Relaxed crystal structures

MgBe2O3 (P3m1), relaxed in r2SCAN:
{"group": "P3m1", "cell": {"a": 2.876, "c": 7.097}, "sites": [["Mg", "1a", 0, 0, 0], ["O", "1a", 0, 0, 0.2758], ["Be", "1b", "1/3", "2/3", 0.3546], ["O", "1b", "1/3", "2/3", 0.5806], ["Be", "1c", "2/3", "1/3", 0.6579], ["O", "1c", "2/3", "1/3", 0.8825]]}
